Relaxed structures: NiSi3 on amorphous HfSiO4

The learned potential PET-MAD made the oxide and the electrode by melting and quenching. DFT then relaxed the atoms toward forces of 0.1 eV/Å.

A periodic stack of oxide and electrode (Hf19Ni23O76Si88), relaxed in r2SCAN:
206
Lattice="10.5 0 0 0 10.5 0 0 0 28.0523" pbc="T T T"
O 1.333 9.535 0.079
O 9.805 2.866 0.156
O 4.026 8.378 0.254
O 9.138 10.405 0.807
Si 5.484 3.898 0.93
O 6.656 5.011 0.908
O 4.104 4.784 1.008
O 9.08 5.791 1.534
Hf 0.518 6.01 1.568
O 2.56 6.59 1.578
O 7.341 7.607 1.643
Hf 9.669 1.702 1.659
Si 1.34 9.552 1.687
O 1.633 4.279 1.881
Si 4.272 8.759 1.896
Hf 7.427 9.626 1.91
Si 2.979 5.113 2.124
O 5.477 9.811 2.088
O 0.873 0.56 2.244
O 0.42 8.283 2.222
O 5.653 3.092 2.316
O 2.829 9.406 2.292
O 7.758 1.47 2.369
O 4.672 7.385 2.651
Hf 7.25 5.97 2.951
Si 6.932 2.609 3.23
O 10.263 2.758 3.242
O 7.851 3.966 3.417
O 8.513 9.171 3.507
O 0.502 6.023 3.599
O 3.483 5.118 3.665
Hf 1.541 1.743 3.929
Hf 9.901 7.87 4.01
O 8.686 6.274 4.293
O 3.373 1.491 4.415
Hf 9.858 4.433 4.413
O 6.082 6.14 4.493
O 6.402 1.974 4.588
Hf 4.382 6.993 4.622
O 4.071 8.952 4.655
O 1.534 3.692 4.79
O 0.734 0.533 5.132
Si 2.897 4.48 5.136
O 0.25 8.519 5.615
Hf 4.85 1.791 5.758
O 4.067 3.656 5.768
O 2.908 5.962 5.87
Si 3.93 9.273 6.236
Si 0.87 9.874 6.256
Si 9.041 2.702 6.452
O 4.873 10.493 6.639
O 2.405 9.622 6.653
O 4.285 7.726 6.756
Si 10.315 4.72 7.117
O 0.08 10.377 7.546
Si 3.291 6.405 7.621
Si 6.995 6.098 7.775
Si 8.119 4.089 8.021
Si 9.498 1.027 8.074
Si 5.357 2.937 8.251
Si 1.767 4.429 8.382
Si 10.345 6.68 8.603
Si 5.069 5.276 8.689
Si 2.945 2.431 8.821
Si 8.252 7.697 8.908
Si 1.923 7.732 8.953
Si 8.164 9.995 9.321
Si 9.072 3.127 9.886
Si 1.682 0.962 10.345
Ni 9.801 1.037 10.336
Si 6.023 2.274 10.392
Si 0.88 5.321 10.373
Ni 6.908 6.302 10.355
Si 10.303 9.332 10.629
Ni 2.108 9.209 10.659
Si 6.28 10.467 10.66
Si 9.164 6.443 10.903
Si 3.808 2.949 10.967
Si 2.793 6.866 11.049
Si 4.749 5.19 11.089
Si 4.415 9.063 11.084
Ni 7.945 2.441 11.638
Ni 9.754 4.338 11.732
Si 7.08 4.472 11.738
Si 0.311 2.316 12.004
Ni 5.03 7.197 12.154
Si 7.316 7.626 12.208
Si 9.337 0.165 12.504
Si 1.343 8.13 12.517
Ni 9.562 8.245 12.478
Si 2.882 10.233 12.563
Ni 2.472 1.97 12.699
Si 7.105 0.665 12.777
Si 2.929 4.253 13.054
Si 10.023 6.089 13.297
Ni 5.211 4.785 13.444
Si 9.027 2.947 13.588
Si 4.591 8.88 13.661
Si 4.487 2.524 13.884
Si 1.838 6.223 13.92
Ni 0.078 1.244 14.111
Si 7.534 4.881 14.084
Si 5.941 6.818 14.269
Ni 8.216 7.057 14.29
Si 0.065 9.453 14.348
Ni 2.414 8.755 14.462
Si 5.946 0.063 14.732
Si 2.195 0.612 14.797
Ni 2.467 2.952 15.051
Si 3.924 4.846 15.4
Si 0.131 2.901 15.673
Ni 8.423 3.566 15.71
Si 7.794 9.323 15.738
Ni 9.694 8.028 15.835
Ni 4.431 1.393 15.888
Ni 6.121 4.635 15.936
Ni 2.571 6.657 16.025
Si 9.041 1.049 16.078
Si 4.544 7.87 16.129
Si 1.522 4.692 16.235
Si 6.63 2.28 16.267
Si 8.792 5.801 16.344
Ni 6.822 7.161 16.333
Si 1.315 8.589 16.487
Ni 2.359 0.156 17.07
Si 2.78 2.453 17.284
Si 4.508 9.979 17.32
Ni 4.591 5.889 17.47
Ni 0.355 6.321 17.57
Ni 0.054 1.811 17.727
Si 4.966 3.514 17.651
Si 7.613 8.692 18.017
Si 8.77 3.166 18.053
Si 9.888 8.382 18.067
Si 2.6 6.869 18.318
Si 1.109 3.673 18.404
Si 7.047 6.404 18.429
Si 0.593 10.301 18.598
Si 6.679 2.148 18.655
Si 9.225 5.378 18.883
Si 2.66 9.208 18.921
Si 6.202 10.344 18.912
Si 4.997 6.908 19.435
Si 1.13 5.512 19.766
Si 4.634 9.142 20.162
O 4.812 6.029 20.906
O 9.383 9.798 20.944
O 7.614 7.717 21.32
O 1.691 1.446 21.354
Hf 10.315 0.947 21.551
O 9.199 2.534 21.796
O 3.35 3.42 21.81
Si 8.948 8.512 21.788
O 10.153 7.444 21.919
O 7.543 4.657 21.981
Hf 3.249 5.328 22.053
Hf 6.537 6.293 22.153
Si 2.786 2.009 22.379
O 3.967 0.942 22.65
Si 8.847 3.894 22.572
O 10.146 4.847 22.571
O 1.825 6.374 22.834
Si 0.225 6.323 22.927
O 8.621 9.08 23.285
O 0.119 0.388 23.416
O 4.801 5.934 23.396
O 5.953 9.204 23.385
O 6.671 1.635 23.834
O 2.095 2.286 23.845
O 7.189 6.946 23.94
Si 7.288 8.547 23.983
Hf 5.163 0.401 24.056
O 8.439 3.57 24.153
O 3.133 4.498 24.335
O 10.319 6.606 24.457
Si 7.021 2.902 24.765
O 5.835 4.024 24.801
Si 4.615 5.083 24.79
Si 0.412 0.127 24.96
Si 2.148 3.366 25.034
O 1.969 0.115 25.399
O 0.658 3.802 25.383
O 7.415 9.193 25.525
O 10.353 9.173 25.548
O 4.694 1.51 25.611
O 9.927 1.024 25.969
O 4.844 9.414 25.958
O 7.598 2.584 26.232
O 4.34 5.743 26.223
Hf 0.254 7.226 26.2
O 2.281 7.823 26.247
Hf 9.457 3.391 26.337
O 2.868 3.068 26.467
O 9.017 5.315 26.718
Si 6.19 8.876 26.674
Hf 2.949 9.784 26.887
Hf 8.941 9.916 26.934
Si 4.09 2.107 26.96
O 6.366 7.329 27.019
O 9.239 7.925 27.422
O 1.168 6.034 27.611
Hf 3.175 6.623 27.561
O 5.25 2.952 27.727
O 6.962 9.795 27.788
O 3.519 0.914 27.875
Hf 7.89 6.401 27.947

A periodic stack of oxide and electrode (Hf19Ni23O76Si88), relaxed in r2SCAN:
206
Lattice="10.5 0 0 0 10.5 0 0 0 27.2003" pbc="T T T"
O 5.198 3.967 0.06
Si 3.593 4.29 0.098
O 7.218 5.533 0.121
Si 6.336 6.911 0.134
O 3.217 8.496 0.127
Si 2.78 10.051 0.231
Si 6.813 3.968 0.283
O 3.113 5.834 0.373
O 7.267 8.125 0.581
O 6.683 0.358 0.798
O 10.461 6.17 0.785
Si 10.238 10.362 0.857
O 3.868 0.444 1.018
Si 3.572 7.219 1.122
O 1.4 10.318 1.118
O 5.164 6.936 1.265
O 3.098 3.448 1.404
O 7.476 3.4 1.63
O 9.515 9.168 1.628
Si 5.314 0.488 1.72
O 9.979 1.224 1.697
Hf 7.608 9.277 2.139
O 0.326 3.386 2.232
O 2.848 7.586 2.494
O 5.385 1.785 2.634
Hf 0.217 5.339 2.557
O 5.48 9.643 2.63
Hf 8.89 2.706 2.803
Hf 1.196 1.363 2.92
Si 3.139 3.888 2.953
O 2.166 5.14 3.192
O 8.064 0.57 3.26
O 4.602 4.129 3.607
O 2.734 2.486 3.727
O 9.174 4.602 3.713
O 7.205 8.301 3.877
O 0.425 6.848 3.965
O 1.401 10.261 3.963
O 4.845 7.03 4.198
O 10.386 1.903 4.33
Hf 2.625 7.01 4.438
Hf 4.75 1.981 4.471
O 7.766 2.648 4.601
Hf 5.162 9.098 4.631
O 3.806 0.261 4.741
Si 7.713 1.004 4.792
O 6.214 0.506 5.111
Hf 5.072 5.33 5.246
O 7.241 5.979 5.349
Si 7.533 7.572 5.301
Si 10.405 7.184 5.495
O 3.194 5.551 5.602
O 9.034 8.034 5.608
O 3.527 8.48 5.572
Hf 8.741 4.375 5.784
Hf 2.149 9.978 5.765
O 8.802 0.587 5.903
O 5.352 3.25 5.882
O 1.185 8.082 5.92
Si 10.148 1.541 5.955
O 10.108 5.778 6.192
O 6.378 8.309 6.255
O 0.896 0.781 6.584
O 9.814 2.961 6.606
Si 6.468 3.516 7.209
Si 5.869 7.697 7.945
Si 4.038 0.362 8.045
Si 5.212 5.35 8.077
Si 5.995 1.651 8.577
Si 9.622 9.037 8.868
Si 3.23 2.355 9.014
Si 8.802 5.448 9.024
Si 2.589 6.743 9.084
Si 4.076 8.653 9.234
Ni 3.395 4.623 9.311
Si 0.17 6.909 9.293
Si 7.72 7.626 9.334
Ni 5.958 10.173 9.863
Ni 10.487 0.242 10.092
Ni 3.271 0.166 10.367
Ni 7.146 1.908 10.481
Si 5.126 3.081 10.463
Si 5.485 5.42 10.468
Si 8.181 10.178 10.53
Ni 5.726 7.75 10.608
Si 1.546 1.759 10.691
Si 8.387 3.897 10.717
Si 1.766 4.563 10.981
Si 9.323 1.789 11.117
Ni 10.17 5.535 11.148
Ni 7.62 6.002 11.209
Ni 3.47 6.173 11.229
Si 1.434 9.484 11.218
Si 1.385 7.107 11.28
Si 3.743 1.764 12.123
Si 5.867 9.637 12.076
Si 6.236 2.046 12.573
Si 3.55 9.736 12.602
Ni 1.937 3.01 12.66
Ni 9.795 3.372 12.678
Si 9.074 7.081 12.696
Si 6.526 7.375 12.667
Si 8.298 9.304 12.789
Si 3.531 4.739 13.022
Si 3.064 7.383 13.045
Si 8.037 4.788 13.216
Si 0.963 9.78 13.545
Si 0.439 1.637 13.747
Si 0.745 7.43 13.769
Ni 6.878 0.293 13.88
Si 8.478 2.013 14.007
Si 5.609 3.939 14.005
Ni 2.784 0.739 14.141
Si 0.769 4.264 14.2
Ni 9.454 10.428 14.395
Si 4.938 1.468 14.615
Si 5.629 6.702 14.809
Si 3.295 6.142 15.075
Si 8.834 6.314 15.074
Si 3.252 9.373 15.296
Ni 1.608 2.507 15.509
Ni 7.067 5.001 15.536
Ni 0.565 6.048 15.559
Si 7.859 9.461 15.603
Si 10.181 1.448 16.073
Si 7.787 2.809 16.118
Si 3.243 3.992 16.148
Ni 6.474 0.768 16.237
Ni 5.39 3.15 16.221
Si 5.454 9.098 16.158
Ni 7.132 7.453 16.297
Si 1.728 7.873 16.257
Si 10.367 9.595 16.407
Si 2.581 0.79 16.673
Si 0.625 4.039 16.798
Si 4.684 1.342 17.539
Si 8.388 4.797 17.584
Si 6.215 5.613 17.722
Si 10.233 6.301 17.712
Si 8.852 8.254 17.677
Ni 9.395 2.655 17.75
Ni 6.032 10.024 18.227
Si 7.532 1.41 18.313
Ni 1.322 2.33 18.251
Si 5.092 7.813 18.339
Si 4.926 3.78 18.498
Si 2.626 4.213 18.506
Si 2.603 7.834 18.484
Si 1.352 10.228 18.559
Si 9.846 0.934 19.242
Si 8.099 9.677 19.38
Si 1.388 6.036 19.496
Si 2.698 1.257 19.727
Si 4.83 0.456 19.974
Si 6.078 2.393 19.995
Si 5.999 8.894 20.303
Hf 0.576 3.583 20.474
O 9.266 4.355 20.488
O 10.029 1.622 20.843
O 9.239 7.077 20.798
O 2.237 2.079 21.149
O 6.97 5.593 21.167
Si 8.574 5.605 21.203
O 6.407 2.844 21.685
O 7.825 0.736 21.998
O 4.014 3.857 22.06
Si 9.297 1.381 22.301
Si 9.829 7.279 22.327
Si 2.788 2.927 22.432
Hf 5.629 4.93 22.449
O 0.91 7.453 22.501
Si 6.563 1.493 22.676
O 1.429 3.845 22.654
O 9.203 5.77 22.768
O 5.212 0.663 22.855
O 9.204 2.876 22.935
O 9.058 8.44 23.128
O 10.094 0.403 23.248
O 4.513 6.289 23.468
O 2.055 9.874 23.636
O 6.609 7.838 23.69
O 2.956 2.081 23.785
O 6.766 4.675 23.976
Hf 2.054 7.843 24.056
O 7.107 1.934 24.16
Hf 3.819 0.25 24.25
Si 5.22 7.424 24.388
Si 8.009 8.336 24.359
O 4.075 8.592 24.384
Hf 8.343 3.716 24.507
Hf 1.288 3.873 24.767
Hf 0.577 0.197 24.919
O 1.513 6.045 24.948
O 7.708 9.77 25.029
O 0.445 2.168 25.186
O 9.929 4.669 25.376
O 8.608 7.269 25.415
O 0.711 8.434 25.399
O 5.168 0.569 25.687
Hf 7.008 0.83 25.949
O 5.553 7.024 25.915
O 2.479 0.193 25.991
O 2.828 3.786 25.996
Hf 10.35 6.601 26.075
O 7.508 2.994 26.331
O 9.81 0.051 26.538

A periodic stack of oxide and electrode (Hf19Ni23O76Si88), relaxed in r2SCAN:
206
Lattice="10.5 0 0 0 10.5 0 0 0 27.0254" pbc="T T T"
Si 1.976 7.315 0.028
O 8.95 8.374 0.078
O 6.122 1.393 0.166
Hf 5.85 3.462 0.232
O 9.329 0.727 0.319
O 5.268 7.146 0.431
O 4.184 4.63 0.876
Si 5.312 0.216 0.959
O 2.044 8.657 0.971
O 6.3 9.445 0.989
O 9.107 6.184 1.236
O 2.738 2.203 1.33
Hf 2.429 0.306 1.388
O 2.279 6.297 1.358
O 0.418 4.026 1.521
Si 5.75 8.041 1.661
Si 9.472 0.847 1.948
Hf 2.326 4.03 1.988
O 6.63 4.259 2.027
Hf 9.066 4.215 2.07
O 4.585 0.487 2.363
O 0.562 0.692 2.402
O 8.855 2.258 2.406
O 6.975 7.435 2.45
Hf 8.809 8.069 2.487
O 8.727 10.016 2.456
O 4.455 8.387 2.552
Hf 2.349 7.58 2.936
O 4.405 3.412 3.241
O 0.359 7.747 3.222
O 2.469 9.794 3.268
Si 5.66 4.468 3.35
O 5.084 5.987 3.579
O 2.169 5.285 3.71
O 1.641 2.795 3.817
O 9.259 5.146 3.774
Hf 4.401 9.852 4.172
Hf 1.285 0.738 4.535
O 8.757 8.259 4.458
O 6.303 3.955 4.739
O 3.353 7.658 4.728
O 5.897 0.668 4.804
Si 1.863 4.085 4.821
Si 10.32 8.127 4.809
Si 4.781 6.875 4.936
O 3.325 0.886 5.013
Hf 4.617 2.538 5.144
O 5.69 8.28 5.118
O 0.719 9.381 5.191
Si 9.727 5.343 5.331
O 0.473 4.332 5.601
O 3.155 3.741 5.722
O 10.461 6.776 5.665
Si 7.071 0.362 6.093
Si 9.418 1.07 6.066
O 8.419 5.134 6.241
O 5.089 5.968 6.201
O 5.714 2.943 6.84
Si 6.185 8.796 6.784
Hf 6.575 4.806 6.854
Si 1.532 1.656 7.705
Si 6.11 1.575 7.84
Si 9.839 2.762 7.783
Si 4.085 9.369 7.944
Si 0.048 10.371 7.885
Si 1.809 8.782 8.247
Si 6.805 7.247 8.474
Si 3.873 1.1 8.592
Si 10.32 4.885 8.678
Si 1.305 6.67 8.999
Si 7.961 2.175 9.274
Si 3.93 4.208 9.274
Si 6.288 4.041 9.637
Si 8.581 6.126 9.635
Ni 10.241 1.49 9.736
Si 6.993 9.464 9.667
Si 5.022 7.609 10.012
Ni 4.692 9.918 10.122
Si 9.335 9.906 10.089
Ni 4.588 2.255 10.45
Si 3.123 6.222 10.434
Si 10.168 7.702 10.386
Si 2.383 9.498 10.509
Si 0.48 3.702 10.624
Si 1.414 1.101 11.216
Ni 7.059 2.761 11.312
Si 2.801 3.41 11.288
Si 7.737 4.921 11.475
Si 5.85 0.765 11.647
Ni 6.135 8.862 11.77
Si 9.288 2.376 11.857
Si 5.883 6.448 12.016
Ni 2.231 7.828 12.149
Si 8.311 9.684 12.24
Ni 1.97 5.311 12.281
Si 3.958 9.283 12.432
Si 3.608 1.426 12.513
Ni 9.928 4.622 12.452
Si 0.042 6.847 12.524
Ni 7.528 1.265 13.134
Ni 2.045 10.286 13.186
Si 3.879 6.074 13.312
Si 0.49 1.576 13.457
Ni 3.65 3.572 13.534
Si 6.314 3.598 13.461
Si 7.161 7.876 13.502
Ni 7.817 5.724 13.595
Si 1.219 3.816 13.855
Ni 5.028 8.21 14.145
Ni 9.249 8.25 14.079
Si 1.036 8.425 14.097
Si 5.873 10.414 14.133
Si 9.267 4.128 14.541
Si 8.607 10.489 14.575
Si 4.335 1.712 14.843
Ni 0.338 0.021 15.154
Si 7.908 2.274 15.198
Si 2.779 0.077 15.499
Si 3.018 4.488 15.535
Ni 7.192 4.42 15.599
Si 8.939 6.38 15.583
Si 6.272 6.601 15.609
Ni 7.239 8.954 15.563
Ni 3.932 6.537 15.668
Si 1.624 6.758 15.665
Ni 0.457 4.709 16.033
Si 10.443 2.414 16.191
Si 5.809 2.67 16.414
Si 3.899 8.713 16.47
Si 9.486 8.984 16.459
Ni 8.901 0.813 16.794
Ni 5.229 4.844 16.909
Si 1.844 1.359 17.236
Ni 10.388 6.949 17.259
Ni 7.684 7.302 17.364
Si 2.148 3.733 17.566
Si 6.032 9.129 17.561
Si 6.741 0.875 17.752
Si 2.197 7.679 17.866
Si 9.592 4.795 18.018
Si 7.22 4.308 18.105
Si 3.52 5.752 18.08
Si 0.099 0.229 18.293
Si 5.807 6.071 18.741
Si 9.581 2.263 18.757
Si 0.279 8.485 18.996
Si 9.081 6.884 19.343
Si 7.4 2.344 19.449
Si 6.893 7.965 19.564
O 2.03 2.346 20.459
O 4.646 3.43 20.535
O 4.203 0.79 20.642
O 3.159 8.659 20.71
Si 3.584 2.258 20.803
O 7.206 2.54 21.231
O 1.77 6.28 21.449
Si 2.982 7.343 21.568
O 4.388 6.538 21.704
Hf 3.744 10.013 22.067
Hf 1.15 1.988 22.189
O 9.774 2.035 22.215
Hf 5.641 3.368 22.234
O 1.712 0.071 22.593
O 3.564 2.366 22.555
O 5.499 9.291 22.625
O 6.544 5.329 22.662
O 7.997 10.103 22.681
O 1.438 3.951 22.826
Si 1.159 5.539 22.761
Hf 8.049 1.517 22.873
O 10.134 5.932 22.975
Si 5.128 6.068 23.047
O 2.766 8.095 23.076
O 4.43 4.629 23.433
Si 6.902 9.126 23.38
O 6.035 1.808 23.47
O 7.46 7.633 23.534
Hf 8.339 5.845 23.719
O 8.254 3.775 24.112
O 2.162 5.884 24.053
O 3.699 10.494 24.218
Hf 3.029 3.554 24.345
O 4.696 7.04 24.271
O 1.543 1.904 24.361
Si 3.051 7.233 24.52
Hf 1.638 10.195 24.629
O 10.208 9.816 24.832
O 6.743 9.786 24.945
O 8.242 1.455 24.992
Hf 5.192 0.802 25.141
O 4.503 2.647 25.5
Si 8.607 2.98 25.498
O 2.263 8.357 25.467
O 8.707 6.137 25.593
O 10.158 2.957 25.896
Si 1.121 2.338 25.951
O 5.657 5.032 25.989
Hf 8.671 10.056 25.973
O 2.082 3.621 26.107
O 3.215 6.426 26.144
O 1.448 0.816 26.494
O 0.533 6.83 26.515
O 7.825 3.519 26.801
Si 9.451 6.833 26.822
Si 4.587 5.84 26.877
O 4.093 10.483 26.92

A periodic stack of oxide and electrode (Hf19Ni23O76Si88), relaxed in r2SCAN:
206
Lattice="10.5 0 0 0 10.5 0 0 0 27.8553" pbc="T T T"
Si 8.92 8.963 0.04
O 8.57 0.058 0.276
O 1.949 2.968 0.377
Hf 7.685 4.088 0.542
O 1.303 0.211 0.784
O 5.64 7.419 0.887
O 4.226 1.682 1.017
Hf 0.296 4.263 1.048
O 2.687 7.872 1.107
O 8.907 8.12 1.393
Si 7.616 0.605 1.47
O 7.134 2.182 1.494
O 5.699 4.415 1.627
Hf 4.758 9.03 1.731
Hf 2.176 1.608 1.828
O 6.287 10.245 1.84
O 8.98 5.021 1.853
O 0.794 6.2 2.153
Si 2.021 7.219 2.437
O 0.515 2.731 2.502
Hf 5.28 2.598 2.554
O 3.282 10.187 2.606
O 8.592 0.438 2.793
Hf 9.293 6.765 2.798
O 3.328 2.997 3.071
Hf 5.467 5.861 3.062
O 7.28 6.517 3.344
O 1.328 8.506 3.255
O 3.251 6.586 3.356
O 5.265 8.184 3.531
Si 2.236 9.788 3.788
O 1.6 0.811 3.927
O 6.053 3.972 4.007
O 8.719 8.472 4.055
O 4.923 1.414 4.241
O 8.505 2.946 4.191
Si 8.573 10.081 4.173
Hf 10.267 2.102 4.312
O 9.79 5.936 4.543
O 7.051 10.019 4.837
Hf 6.834 7.878 4.89
O 9.669 0.332 5.045
Hf 3.076 2.394 5.012
Si 7.245 3.495 5.039
O 5.399 6.301 5.109
O 2.988 9.272 5.091
Hf 3.732 7.427 5.337
O 1.11 3.036 5.448
O 3.431 3.983 5.948
O 7.802 4.708 5.929
Hf 5.692 0.617 5.956
O 6.609 2.327 5.957
Si 9.116 5.671 5.958
O 2.345 6.49 6.263
O 8.28 7.075 6.412
O 5.354 8.615 6.386
O 3.746 1.083 6.582
Hf 1.698 4.724 6.801
O 10.251 5.199 6.97
Si 8.919 2.138 7.649
Si 0.842 9.977 7.722
Si 2.713 0.929 7.941
Si 7.456 0.013 8.062
Si 7.909 7.213 8.122
Si 5.966 8.516 8.056
Si 7.07 3.312 8.733
Si 4.757 3.932 8.67
Ni 9.501 0.35 9.017
Si 2.573 2.965 9.092
Si 9.304 8.607 9.348
Si 2.413 9.055 9.324
Si 5.645 0.236 9.528
Si 2.027 5.61 9.466
Si 4.314 6.191 9.453
Si 10.442 2.483 9.552
Si 7.714 5.399 9.556
Ni 4.569 8.582 9.818
Ni 3.488 0.486 10.059
Si 0.764 7.602 10.255
Si 0.769 0.096 10.374
Ni 5.769 2.43 10.355
Si 7.915 1.286 10.47
Si 9.579 4.5 10.612
Ni 6.205 6.698 10.644
Ni 1.719 2.036 11.003
Si 5.454 4.638 10.974
Ni 3.005 4.289 11.056
Si 7.959 8.02 11.211
Ni 0.905 5.654 11.491
Si 3.809 2.256 11.845
Ni 5.324 0.565 11.901
Si 3.774 9.27 11.954
Si 8.49 2.832 12.193
Ni 5.922 8.549 12.234
Si 7.463 10.188 12.196
Si 9.659 6.88 12.401
Si 0.975 3.383 12.562
Si 6.209 2.616 12.691
Si 1.366 7.896 12.659
Si 0.833 0.551 12.756
Ni 9.521 4.675 12.881
Si 5.884 6.361 12.865
Ni 4.537 4.381 12.993
Si 2.511 5.159 13.271
Si 9.116 0.177 13.735
Ni 9.96 2.306 13.828
Ni 2.254 9.609 13.755
Si 4.091 0.45 13.911
Si 7.615 5.184 14.032
Ni 0.693 6.183 13.992
Si 3.544 2.811 14.357
Si 6.076 8.352 14.47
Ni 5.875 3.512 14.739
Ni 1.441 3.588 14.82
Si 4.949 5.679 14.991
Si 9.893 4.748 15.24
Si 6.177 1.324 15.338
Si 1.54 7.893 15.269
Ni 8.463 1.22 15.738
Si 7.77 7.004 15.673
Si 9.26 9.262 15.658
Ni 5.073 9.896 15.679
Si 1.35 10.358 15.702
Si 7.959 3.447 15.795
Si 0.27 1.986 15.936
Ni 10.013 6.921 16.105
Si 3.377 6.845 16.194
Ni 5.661 7.357 16.621
Si 4.895 2.961 16.823
Si 2.522 3.328 16.845
Ni 6.169 4.787 16.816
Ni 0.473 8.908 17.177
Si 7.883 10.246 17.493
Si 5.669 0.583 17.606
Si 4.35 8.93 17.579
Si 2.599 5.44 17.889
Si 2.362 9.967 17.913
Si 9.518 2.109 17.96
Si 8.989 6.239 18.117
Si 7.353 7.933 18.148
Si 8.031 4.042 18.159
Si 0.706 6.817 18.29
Si 2.393 1.702 18.584
Si 4.826 5.871 18.556
Si 9.8 10.145 18.813
Si 5.874 3.904 19.019
Si 4.655 1.84 19.355
Si 5.432 7.943 19.419
Si 1.157 8.728 19.504
Si 0.373 1.592 19.849
O 0.479 4.838 20.865
Si 10.337 10.066 21.055
O 3.03 3.673 21.203
O 8.754 6.651 21.271
O 7.139 9.48 21.297
O 8.535 3.994 21.376
Si 9.544 5.259 21.566
Si 1.801 4.537 21.803
O 7.767 1.539 22.032
Hf 4.42 2.431 22.049
O 6.047 3.464 22.192
Si 6.854 0.21 22.301
O 2.304 5.998 22.317
O 5.262 0.602 22.394
Si 7.621 3.116 22.381
Hf 7.958 8.058 22.494
O 1.347 3.632 23.094
O 9.974 5.371 23.105
O 2.623 8.45 23.301
O 6.364 7.283 23.416
O 2.653 1.383 23.457
Si 2.461 6.88 23.66
O 7.508 9.975 23.659
O 8.113 3.486 23.896
O 3.89 3.42 23.97
O 9.289 7.765 23.964
Si 2.317 2.863 24.105
Hf 3.215 10.063 24.234
O 3.895 6.434 24.338
Si 10.016 6.382 24.344
O 1.135 6.611 24.636
Si 5.492 6.563 24.565
O 6.177 1.662 24.72
O 6.204 5.047 24.688
O 4.952 9.593 24.99
Si 7.761 4.489 25.106
O 8.965 5.551 25.375
Hf 6.598 10.425 25.425
O 1.76 3.121 25.586
Hf 5.153 3.166 25.561
O 2.113 9.793 25.752
O 5.659 7.142 26.072
O 3.948 1.582 26.209
O 7.146 3.631 26.387
O 3.887 4.208 26.748
Si 2.311 3.917 26.919
O 7.552 8.527 27.017
O 10.335 8.744 27.178
O 6.133 0.715 27.259
O 1.334 5.125 27.38
Si 6.568 7.211 27.399
Si 4.541 0.822 27.491
Hf 1.743 9.201 27.558
O 7.44 5.92 27.674
O 9.439 3.406 27.844
O 3.934 9.848 27.822
